Relaxed structures from a DFT study of an O dangling bond (backed by one Ge) near the interface of GeO2 on Ge(001) (model 2)

They can include metastable forms and reference structures, such as a clean host or a free molecule. Learned potentials proposed many of the starting structures, and made any amorphous part.

A periodic cell (Ge124H3O64, charge -1), relaxed in r2SCAN:
191
Lattice="11.3532 0 0 0 11.3532 0 -0.3471 0.6245 28.2975" pbc="T T T"
O 11.176 2.501 0.018
Ge 7.713 1.643 0.141
Ge 4.65 4.284 0.079
O 6.328 8.131 0.109
O 0.837 8.384 0.195
O 4.078 9.747 0.271
O 9.93 10.128 0.828
O 9.612 4.45 1.037
Ge 5.271 8.902 1.286
Ge 2.943 5.612 1.424
Ge 5.924 2.785 1.522
Ge 11.15 8.987 1.504
Ge 2.313 0.683 1.627
Ge 8.469 5.683 1.627
Ge 8.769 11.3 1.578
Ge 0.443 2.381 1.685
Ge 1.413 4.337 2.839
Ge 4.161 7.233 2.803
Ge 9.878 7.284 2.82
Ge 6.959 10.109 2.77
Ge 4.228 1.587 2.894
Ge 7.022 4.353 3.047
Ge 1.35 10.212 2.967
Ge 9.975 1.47 3.072
Ge -0.043 5.82 4.217
Ge 8.376 8.656 4.232
Ge 5.618 0.142 4.301
Ge 2.85 3.04 4.347
Ge 5.59 5.879 4.328
Ge 2.765 8.666 4.261
Ge 8.508 2.96 4.385
Ge -0.038 0.109 4.534
Ge 9.925 4.427 5.735
Ge 1.331 7.253 5.699
Ge 7.04 7.262 5.745
Ge 4.198 10.071 5.721
Ge 1.424 1.609 5.79
Ge 7.019 1.567 5.759
Ge 4.185 4.473 5.786
Ge 9.784 10.038 5.767
Ge 8.47 5.835 7.142
Ge 2.803 0.161 7.169
Ge -0.023 3.023 7.184
Ge 5.611 3.027 7.168
Ge 2.741 5.871 7.181
Ge 11.237 8.638 7.154
Ge 5.611 8.678 7.165
Ge 8.419 11.5 7.188
Ge 1.316 10.114 8.541
Ge 4.182 1.608 8.598
Ge 9.865 1.593 8.575
Ge 1.343 4.448 8.634
Ge 7.032 4.448 8.582
Ge 9.849 7.237 8.615
Ge 4.181 7.276 8.595
Ge 6.998 10.111 8.617
Ge 2.762 3.024 10.047
Ge 8.445 3.027 9.985
Ge 5.6 5.852 10.026
Ge 2.739 8.719 9.956
Ge 8.41 8.664 10.014
Ge -0.074 11.535 10.013
Ge 5.591 11.564 10.017
Ge -0.091 5.843 10.055
Ge 6.999 1.662 11.418
Ge 1.355 7.31 11.398
Ge 4.132 10.145 11.383
Ge 9.838 10.09 11.406
Ge 1.321 1.619 11.478
Ge 4.188 4.443 11.482
Ge 9.817 4.424 11.463
Ge 6.977 7.29 11.484
Ge 2.777 5.938 12.84
Ge -0.08 8.678 12.826
Ge 5.496 8.744 12.839
Ge 8.371 11.521 12.752
Ge -0.12 3.038 12.911
Ge 5.612 3.048 12.94
Ge 8.394 5.842 12.894
Ge 2.78 11.549 12.861
Ge 9.726 1.54 14.208
Ge 1.335 4.569 14.238
Ge 1.353 10.091 14.225
Ge 6.905 10.206 14.205
Ge 4.219 1.558 14.336
Ge 9.901 7.227 14.262
Ge 6.978 4.501 14.433
Ge 4.105 7.375 14.363
Ge 8.247 8.598 15.409
Ge 2.796 3.137 15.514
Ge -0.089 11.529 15.515
Ge 8.358 2.936 15.689
Ge -0.074 5.887 15.813
Ge 5.823 6.317 15.799
Ge 2.663 8.755 15.824
Ge 5.606 11.498 15.883
O 7.112 7.466 16.158
H 3.632 3.965 16.498
Ge 1.21 1.808 16.711
Ge 10.138 4.018 16.93
O 8.781 9.444 16.853
Ge 7.007 1.654 17.281
Ge 1.052 7.538 17.319
Ge 10.333 10.149 17.29
Ge 4.016 10.159 17.322
O 0.054 2.916 17.516
O 5.214 6.21 17.474
O -0.039 8.812 17.902
Ge 2.553 0.635 18.335
O 5.932 2.7 18.28
O 9.258 4.367 18.411
O 4.489 8.906 18.51
O 9.887 11.233 18.589
O 1.689 6.794 18.796
Ge 5.231 7.348 18.828
Ge 8.265 0.461 18.973
O 3.272 2.137 19
O 7.104 10.469 19.008
O 1.304 11.313 19.36
Ge 4.873 2.377 19.653
O 6.719 7.764 19.662
O 4.341 6.411 20.016
Ge 9.823 4.402 20.06
O 10.749 5.886 20.218
H 8.394 1.157 20.325
Ge 1.148 6.065 20.309
Ge 7.111 9.337 20.334
O 5.188 0.828 20.397
O 1.844 4.443 20.462
O 10.775 3.023 20.57
O 4.994 3.65 20.828
O 8.771 9.177 20.845
O 8.298 4.165 20.864
Ge 1.136 11.38 21.108
Ge 4.892 5.333 21.282
Ge 0.963 3.215 21.382
O 10.806 11.069 21.424
O 1.679 1.652 21.555
O 2.266 10.21 21.638
O 1.485 7.025 21.728
O 6.153 9.948 21.673
O 6.399 5.811 22.025
Ge 5.466 11.532 22.009
Ge 9.72 9.91 22.112
Ge 7.827 4.885 22.378
O 3.729 5.549 22.551
O 6.524 1.401 22.696
O 9.222 5.859 22.758
Ge 2.852 7.042 22.847
O 3.69 8.563 22.834
O 0.732 3.864 22.992
O 10.408 8.554 22.968
O 8.683 10.865 23.141
O 4.197 11.4 23.169
Ge 2.898 10.179 23.331
O 7.635 3.771 23.694
Ge 9.442 7.296 23.711
O 1.285 11.013 23.832
O 7.803 7.872 23.975
Ge 6.869 2.275 24.154
Ge 1.104 3.247 24.581
O 2.567 6.947 24.592
O 2.775 2.718 24.677
Ge 8.662 11.127 24.864
O 8.052 1.404 25.124
O 0.1 1.908 25.066
O 10.461 6.932 25.061
O 3.13 9.803 25.093
O 5.562 2.786 25.202
Ge 0.521 11.561 25.292
O 5.269 7.982 25.435
Ge 6.954 8.434 25.402
Ge 3.503 8.164 25.491
O 0.822 4.595 25.633
O 7.402 10.127 25.597
O 10.254 10.858 25.551
Ge 3.983 2.714 25.925
Ge 10.877 5.634 26.129
O 9.419 4.721 26.507
O 7.689 7.505 26.704
O 1.375 11.331 26.823
O 3.978 1.276 26.938
O 3.629 4.09 26.959
O 2.835 7.896 27.107
H 6.706 1.766 27.17
O 0.133 6.442 27.545
O 5.47 6.025 27.661
Ge 2.771 11.7 27.831
Ge 9.23 3.859 28.027
Ge 6.722 7.176 28.123
Ge 1.403 7.536 28.074

A periodic cell (Ge124H3O64, charge -1), relaxed in r2SCAN:
191
Lattice="11.3532 0 0 0 11.3532 0 -0.3471 0.6245 28.2975" pbc="T T T"
O 11.097 2.515 0.024
Ge 7.631 1.653 0.136
Ge 4.576 4.324 0.085
O 6.282 8.2 0.138
O 0.756 8.445 0.201
O 3.989 9.778 0.202
O 9.847 10.15 0.845
O 9.521 4.458 1.036
Ge 5.17 8.967 1.269
Ge 2.87 5.65 1.425
Ge 5.847 2.803 1.515
Ge 11.06 9.008 1.525
Ge 2.212 0.679 1.603
Ge 8.389 5.69 1.644
Ge 8.686 11.323 1.592
Ge 0.364 2.398 1.691
Ge 1.34 4.359 2.836
Ge 4.095 7.269 2.8
Ge 9.801 7.291 2.83
Ge 6.875 10.135 2.78
Ge 4.144 1.588 2.869
Ge 1.27 10.222 2.979
Ge 9.901 1.488 3.084
Ge 6.944 4.358 3.058
Ge 11.24 5.831 4.228
Ge 8.299 8.667 4.238
Ge 5.538 0.164 4.308
Ge 2.779 3.047 4.337
Ge 5.519 5.896 4.329
Ge 2.695 8.679 4.272
Ge 8.435 2.971 4.399
Ge 11.244 0.124 4.545
Ge 9.86 4.433 5.749
Ge 1.269 7.257 5.71
Ge 4.133 10.08 5.732
Ge 1.363 1.616 5.799
Ge 6.952 1.573 5.77
Ge 4.12 4.475 5.784
Ge 6.975 7.266 5.755
Ge 9.72 10.041 5.774
Ge 2.741 0.163 7.187
Ge -0.085 3.025 7.196
Ge 5.55 3.034 7.178
Ge 8.407 5.839 7.159
Ge 2.681 5.869 7.187
Ge 11.179 8.642 7.165
Ge 5.549 8.681 7.176
Ge 8.357 11.5 7.195
Ge 4.132 1.607 8.611
Ge 9.81 1.584 8.586
Ge 1.29 4.443 8.644
Ge 6.976 4.442 8.602
Ge 9.798 7.236 8.627
Ge 4.127 7.268 8.605
Ge 1.263 10.105 8.567
Ge 6.946 10.106 8.628
Ge 8.392 3.011 10.002
Ge 5.544 5.845 10.045
Ge 2.693 8.702 9.983
Ge 8.363 8.663 10.027
Ge 11.225 11.529 10.033
Ge 5.545 11.558 10.028
Ge 2.713 3.019 10.059
Ge 11.213 5.837 10.066
Ge 6.953 1.641 11.445
Ge 1.312 7.281 11.427
Ge 4.102 10.133 11.4
Ge 9.79 10.081 11.434
Ge 1.283 1.605 11.492
Ge 4.136 4.43 11.506
Ge 9.78 4.405 11.471
Ge 6.939 7.278 11.49
Ge -0.116 8.664 12.843
Ge 8.327 11.507 12.797
Ge -0.146 3.03 12.926
Ge 8.354 5.82 12.892
Ge 2.722 5.902 12.889
Ge 5.478 8.735 12.856
Ge 2.747 11.533 12.874
Ge 5.557 3.023 12.959
Ge 9.717 1.532 14.224
Ge 1.331 10.068 14.238
Ge 1.298 4.516 14.313
Ge 9.866 7.195 14.258
Ge 6.87 10.184 14.265
Ge 4.171 1.535 14.37
Ge 6.939 4.477 14.427
Ge 4.076 7.368 14.362
Ge 8.23 8.55 15.435
Ge -0.105 11.504 15.528
Ge 2.737 3.054 15.613
Ge 8.34 2.935 15.683
Ge -0.126 5.877 15.848
Ge 5.782 6.287 15.78
Ge 2.66 8.748 15.841
Ge 5.522 11.454 15.924
O 7.079 7.42 16.157
H 3.6 3.918 16.541
Ge 1.155 1.727 16.86
O 8.856 9.238 16.925
Ge 10.079 4.018 16.982
Ge 6.99 1.62 17.218
Ge 1.063 7.517 17.323
Ge 10.349 10.09 17.28
O 5.157 6.186 17.449
Ge 3.905 10.169 17.436
O -0.003 2.909 17.532
O 0.083 8.863 17.948
O 5.919 2.706 18.172
O 9.262 4.321 18.515
O 4.476 8.882 18.55
O 9.921 11.246 18.524
Ge 2.41 0.604 18.629
O 1.728 6.737 18.774
Ge 5.231 7.322 18.8
Ge 8.293 0.457 18.906
O 7.195 10.411 18.904
O 3.283 2.132 19.038
Ge 4.918 2.359 19.574
O 6.769 7.715 19.555
O 1.331 11.418 19.836
O 4.387 6.365 20.011
Ge 9.958 4.287 20.117
Ge 7.221 9.271 20.216
O 5.32 0.807 20.28
H 8.405 1.129 20.273
O 10.855 5.793 20.285
Ge 1.251 6.006 20.304
O 10.984 2.927 20.518
O 1.99 4.409 20.495
O 5.169 3.598 20.758
O 8.849 9.12 20.814
O 8.527 3.98 21.059
Ge 5.032 5.267 21.21
Ge 1.102 3.2 21.438
O 6.29 9.939 21.549
O 10.772 11.071 21.477
O 1.658 6.964 21.71
Ge 1.137 11.414 21.703
O 1.865 1.704 21.816
O 6.564 5.818 21.836
O 2.242 10.045 21.775
Ge 5.693 11.551 21.88
Ge 9.681 9.918 22.134
Ge 7.913 4.881 22.409
O 3.91 5.367 22.537
O 6.575 1.52 22.608
O 4.08 8.281 22.59
Ge 3.05 6.866 22.776
O 9.257 5.887 22.865
O 0.686 3.948 22.98
O 10.35 8.593 23.052
Ge 3.376 9.848 23.056
O 8.557 10.826 23.137
O 4.455 11.23 23.055
O 1.02 11.298 23.642
O 7.504 3.888 23.773
Ge 9.373 7.35 23.79
O 7.708 7.882 24.006
Ge 6.81 2.335 24.132
O 2.7 6.857 24.5
Ge 1.026 3.387 24.599
O 2.682 2.809 24.687
O 2.967 9.669 24.755
Ge 8.579 11.165 24.849
O 7.973 1.444 25.094
O 0.002 2.109 25.201
O 5.46 2.742 25.159
O 10.316 7.062 25.213
Ge 0.391 11.735 25.174
Ge 6.899 8.479 25.441
Ge 3.423 8.14 25.466
O 5.186 8.14 25.497
O 0.766 4.782 25.599
O 7.352 10.166 25.635
O 10.168 10.985 25.552
Ge 3.899 2.765 25.919
Ge 10.775 5.707 26.187
O 9.348 4.733 26.513
O 1.403 11.317 26.586
O 7.605 7.529 26.737
O 3.593 4.171 26.928
O 3.882 1.358 26.972
O 2.647 7.998 27.018
H 6.632 1.771 27.162
O 0.032 6.459 27.637
O 5.343 6.13 27.688
Ge 2.644 11.727 27.766
Ge 9.15 3.865 28.028
Ge 1.302 7.587 28.093
Ge 6.638 7.227 28.163

A periodic cell (Ge124H3O64, net moment 1 μB), relaxed in r2SCAN:
191
Lattice="11.3532 0 0 0 11.3532 0 -0.3471 0.6245 28.2975" pbc="T T T"
O 11.124 2.511 0.011
Ge 7.657 1.657 0.117
Ge 4.6 4.326 0.07
O 6.323 8.198 0.144
O 0.791 8.455 0.198
O 4.019 9.782 0.194
O 9.873 10.155 0.836
O 9.549 4.444 1.039
Ge 5.196 8.967 1.256
Ge 2.894 5.655 1.407
Ge 5.875 2.805 1.5
Ge 11.086 9.012 1.511
Ge 2.242 0.679 1.583
Ge 8.418 5.687 1.623
Ge 8.71 11.327 1.576
Ge 0.394 2.396 1.674
Ge 1.368 4.362 2.817
Ge 4.117 7.27 2.785
Ge 9.826 7.292 2.811
Ge 6.9 10.137 2.765
Ge 4.171 1.591 2.85
Ge 6.971 4.362 3.042
Ge 1.297 10.228 2.964
Ge 9.929 1.489 3.067
Ge 11.268 5.833 4.212
Ge 8.329 8.669 4.224
Ge 5.567 0.168 4.295
Ge 2.807 3.048 4.323
Ge 5.545 5.899 4.316
Ge 2.72 8.683 4.26
Ge 8.465 2.973 4.384
Ge 11.274 0.126 4.534
Ge 9.884 4.44 5.73
Ge 1.294 7.263 5.693
Ge 6.999 7.272 5.738
Ge 4.156 10.088 5.715
Ge 1.387 1.623 5.783
Ge 6.978 1.58 5.753
Ge 4.144 4.48 5.767
Ge 9.747 10.048 5.758
Ge 2.767 0.167 7.181
Ge -0.059 3.03 7.188
Ge 5.576 3.038 7.17
Ge 8.434 5.844 7.15
Ge 2.706 5.874 7.18
Ge 11.21 8.649 7.161
Ge 5.576 8.687 7.167
Ge 8.385 11.507 7.189
Ge 4.152 1.617 8.598
Ge 9.836 1.593 8.573
Ge 6.998 4.45 8.587
Ge 1.313 4.45 8.631
Ge 9.821 7.246 8.613
Ge 4.15 7.277 8.59
Ge 1.286 10.117 8.558
Ge 6.969 10.116 8.614
Ge 8.417 3.02 10.003
Ge 5.567 5.852 10.042
Ge 2.721 8.71 9.986
Ge 8.389 8.671 10.026
Ge -0.103 11.539 10.037
Ge 5.57 11.565 10.03
Ge 2.736 3.025 10.062
Ge -0.116 5.844 10.063
Ge 6.974 1.653 11.438
Ge 1.332 7.29 11.418
Ge 9.811 10.094 11.427
Ge 4.12 10.15 11.398
Ge 1.306 1.616 11.49
Ge 4.157 4.441 11.499
Ge 9.805 4.414 11.462
Ge 6.96 7.289 11.48
Ge -0.091 8.676 12.844
Ge 8.351 11.518 12.805
Ge -0.124 3.042 12.936
Ge 8.375 5.83 12.898
Ge 2.741 5.909 12.895
Ge 5.504 8.744 12.866
Ge 2.77 11.545 12.891
Ge 5.579 3.034 12.962
Ge 9.736 1.549 14.229
Ge 9.895 7.202 14.248
Ge 1.351 10.077 14.243
Ge 1.314 4.53 14.32
Ge 6.886 10.204 14.268
Ge 4.199 1.55 14.378
Ge 6.961 4.486 14.425
Ge 4.087 7.385 14.358
Ge 8.257 8.562 15.439
Ge -0.085 11.515 15.537
Ge 2.76 3.068 15.625
Ge 8.357 2.944 15.695
Ge 5.796 6.3 15.786
Ge -0.108 5.894 15.862
Ge 2.679 8.76 15.854
Ge 5.55 11.468 15.945
O 7.104 7.424 16.137
H 3.619 3.941 16.548
Ge 1.175 1.741 16.869
O 8.891 9.226 16.932
Ge 10.095 4.033 16.991
Ge 7.008 1.643 17.244
Ge 1.084 7.533 17.341
Ge 10.37 10.103 17.293
O 5.165 6.215 17.447
Ge 3.924 10.182 17.448
O 0.021 2.929 17.528
O 0.114 8.888 17.961
O 5.918 2.732 18.163
O 9.275 4.329 18.518
O 9.936 11.278 18.512
Ge 2.428 0.619 18.643
O 4.488 8.896 18.56
O 1.749 6.745 18.779
Ge 5.244 7.336 18.814
Ge 8.309 0.47 18.928
O 7.223 10.418 18.893
O 3.298 2.147 19.047
O 6.789 7.727 19.547
Ge 4.934 2.38 19.581
O 1.347 11.415 19.834
O 4.402 6.373 20.015
Ge 9.971 4.302 20.124
Ge 7.243 9.281 20.213
O 5.355 0.824 20.267
H 8.428 1.129 20.3
O 10.869 5.808 20.274
Ge 1.266 6.015 20.312
O 10.997 2.939 20.515
O 2.003 4.418 20.498
O 5.188 3.613 20.765
O 8.873 9.138 20.803
O 8.535 3.994 21.056
Ge 5.049 5.281 21.222
Ge 1.114 3.208 21.439
O 6.307 9.952 21.538
O 10.789 11.087 21.476
O 1.671 6.978 21.713
Ge 1.153 11.422 21.712
O 1.882 1.712 21.804
O 6.58 5.835 21.842
O 2.261 10.055 21.775
Ge 5.717 11.566 21.872
Ge 9.701 9.929 22.131
Ge 7.93 4.894 22.411
O 3.921 5.38 22.541
O 6.601 1.534 22.599
O 4.1 8.292 22.588
Ge 3.063 6.881 22.778
O 9.28 5.896 22.858
O 0.695 3.95 22.981
O 10.376 8.602 23.041
O 4.475 11.248 23.041
Ge 3.401 9.862 23.051
O 8.573 10.832 23.132
O 1.041 11.31 23.642
O 7.526 3.901 23.775
Ge 9.399 7.361 23.78
O 7.734 7.895 23.993
Ge 6.833 2.345 24.126
O 2.712 6.877 24.501
Ge 1.045 3.392 24.598
O 2.701 2.814 24.677
O 3.005 9.69 24.754
Ge 8.597 11.173 24.845
O 7.994 1.453 25.091
O 0.024 2.117 25.21
O 5.483 2.75 25.155
O 10.341 7.074 25.205
Ge 0.407 11.742 25.173
Ge 6.923 8.488 25.427
O 5.213 8.141 25.502
Ge 3.451 8.156 25.461
O 10.185 10.99 25.549
O 0.79 4.789 25.599
O 7.37 10.175 25.631
Ge 3.92 2.768 25.906
Ge 10.799 5.719 26.176
O 9.371 4.747 26.508
O 1.42 11.315 26.583
O 7.634 7.534 26.721
O 3.61 4.169 26.924
O 3.907 1.36 26.959
O 2.678 8.014 27.017
H 6.653 1.766 27.15
O 0.052 6.471 27.63
O 5.369 6.13 27.678
Ge 2.673 11.725 27.747
Ge 9.179 3.866 28.013
Ge 6.668 7.225 28.141
Ge 1.327 7.595 28.076

A periodic cell (Ge124H3O64, net moment 1 μB), relaxed in r2SCAN:
191
Lattice="11.3532 0 0 0 11.3532 0 -0.3471 0.6245 28.2975" pbc="T T T"
O 11.182 2.481 0.008
Ge 7.716 1.634 0.126
Ge 4.652 4.275 0.068
O 6.349 8.114 0.119
O 0.855 8.382 0.198
O 4.088 9.737 0.263
O 9.936 10.12 0.824
O 9.618 4.42 1.044
Ge 5.275 8.888 1.275
Ge 2.945 5.603 1.41
Ge 5.932 2.775 1.511
Ge 11.156 8.978 1.495
Ge 2.325 0.668 1.607
Ge 8.479 5.666 1.608
Ge 8.773 11.29 1.568
Ge 0.455 2.363 1.67
Ge 1.42 4.325 2.824
Ge 4.162 7.222 2.791
Ge 9.882 7.271 2.804
Ge 6.964 10.098 2.759
Ge 4.235 1.577 2.879
Ge 7.028 4.345 3.035
Ge 1.357 10.205 2.954
Ge 9.983 1.459 3.06
Ge -0.034 5.809 4.205
Ge 8.386 8.645 4.223
Ge 5.628 0.133 4.291
Ge 2.858 3.027 4.338
Ge 5.596 5.868 4.319
Ge 2.77 8.656 4.255
Ge 8.519 2.949 4.374
Ge -0.027 11.45 4.527
Ge 7.023 1.563 5.745
Ge 9.928 4.424 5.722
Ge 1.333 7.247 5.687
Ge 7.041 7.258 5.732
Ge 4.2 10.068 5.707
Ge 1.426 1.605 5.779
Ge 4.185 4.468 5.773
Ge 9.788 10.034 5.754
Ge 8.475 5.83 7.138
Ge -0.019 3.017 7.181
Ge 5.616 3.019 7.164
Ge 2.744 5.865 7.179
Ge 11.246 8.633 7.154
Ge 5.617 8.673 7.161
Ge 2.809 11.505 7.17
Ge 8.426 11.495 7.186
Ge 1.314 10.117 8.538
Ge 4.178 1.61 8.59
Ge 9.867 1.593 8.566
Ge 1.341 4.447 8.626
Ge 7.03 4.447 8.572
Ge 9.848 7.239 8.605
Ge 4.18 7.277 8.584
Ge 6.997 10.113 8.608
Ge 8.446 3.025 9.989
Ge 5.601 5.851 10.027
Ge 2.744 8.716 9.964
Ge 8.412 8.664 10.017
Ge -0.072 11.536 10.02
Ge 5.594 11.562 10.023
Ge 2.762 3.022 10.053
Ge -0.09 5.842 10.057
Ge 6.994 1.667 11.417
Ge 1.349 7.312 11.396
Ge 9.833 10.097 11.405
Ge 4.126 10.156 11.385
Ge 1.317 1.623 11.48
Ge 4.183 4.448 11.48
Ge 9.816 4.427 11.459
Ge 6.973 7.294 11.479
Ge -0.08 8.683 12.831
Ge 8.369 11.524 12.764
Ge -0.123 3.043 12.923
Ge 5.609 3.052 12.947
Ge 8.391 5.844 12.904
Ge 2.771 5.938 12.851
Ge 5.497 8.747 12.851
Ge 2.779 11.553 12.88
Ge 9.719 1.551 14.217
Ge 1.324 4.576 14.248
Ge 1.345 10.095 14.233
Ge 6.895 10.219 14.213
Ge 4.22 1.567 14.348
Ge 9.902 7.229 14.258
Ge 6.972 4.504 14.436
Ge 4.093 7.386 14.364
Ge 8.247 8.604 15.417
Ge 2.791 3.143 15.53
Ge -0.096 11.533 15.527
Ge 8.349 2.941 15.704
Ge -0.081 5.898 15.828
Ge 5.813 6.324 15.81
Ge 2.657 8.762 15.839
Ge 5.607 11.507 15.906
O 7.116 7.461 16.146
H 3.624 3.979 16.509
Ge 1.203 1.812 16.725
Ge 10.129 4.028 16.943
O 8.781 9.437 16.864
Ge 7.004 1.668 17.308
Ge 1.048 7.547 17.338
Ge 4.01 10.166 17.338
Ge 10.327 10.156 17.306
O 0.047 2.925 17.517
O 5.2 6.229 17.477
O -0.037 8.826 17.915
O 5.918 2.714 18.286
Ge 2.548 0.643 18.355
O 9.249 4.372 18.42
O 4.476 8.912 18.523
O 9.881 11.254 18.588
O 1.688 6.797 18.804
Ge 5.222 7.356 18.845
Ge 8.261 0.468 18.997
O 3.267 2.148 19.001
O 7.101 10.476 19.008
O 1.301 11.316 19.371
Ge 4.865 2.386 19.666
O 6.716 7.772 19.661
O 4.335 6.412 20.025
Ge 9.819 4.407 20.07
O 10.747 5.893 20.215
H 8.391 1.159 20.349
Ge 1.144 6.069 20.321
Ge 7.109 9.344 20.337
O 5.181 0.833 20.398
O 1.842 4.448 20.47
O 10.776 3.027 20.567
O 4.987 3.655 20.842
O 8.773 9.194 20.835
O 8.293 4.162 20.869
Ge 1.139 11.383 21.125
Ge 4.887 5.339 21.297
Ge 0.96 3.218 21.388
O 10.808 11.074 21.431
O 1.683 1.659 21.559
O 2.281 10.219 21.642
O 1.482 7.035 21.733
O 6.148 9.953 21.673
O 6.399 5.818 22.027
Ge 5.465 11.539 22.013
Ge 9.72 9.913 22.113
Ge 7.824 4.888 22.382
O 3.724 5.555 22.563
O 6.528 1.409 22.69
O 9.223 5.86 22.752
Ge 2.845 7.047 22.856
O 3.69 8.565 22.851
O 0.723 3.867 22.997
O 10.409 8.553 22.96
O 8.678 10.863 23.139
O 4.204 11.407 23.18
Ge 2.905 10.186 23.339
O 7.632 3.778 23.701
Ge 9.443 7.297 23.705
O 1.289 11.015 23.831
O 7.805 7.876 23.964
Ge 6.872 2.278 24.152
Ge 1.103 3.246 24.582
O 2.559 6.954 24.602
O 2.773 2.716 24.67
Ge 8.661 11.127 24.862
O 8.052 1.405 25.124
O 0.099 1.908 25.07
O 10.462 6.933 25.056
O 3.137 9.812 25.104
O 5.567 2.783 25.206
Ge 0.518 11.559 25.289
O 5.274 7.98 25.444
Ge 6.957 8.436 25.392
Ge 3.508 8.17 25.488
O 10.253 10.855 25.548
O 0.824 4.593 25.64
O 7.403 10.127 25.599
Ge 3.983 2.706 25.915
Ge 10.878 5.636 26.122
O 9.42 4.724 26.507
O 7.697 7.5 26.69
O 1.369 11.324 26.823
O 3.983 1.265 26.927
O 3.625 4.074 26.962
O 2.847 7.896 27.11
H 6.705 1.742 27.163
O 0.128 6.445 27.542
O 5.475 6.011 27.651
Ge 2.779 11.683 27.809
Ge 9.239 3.846 28.015
Ge 6.731 7.16 28.102
Ge 1.408 7.531 28.059
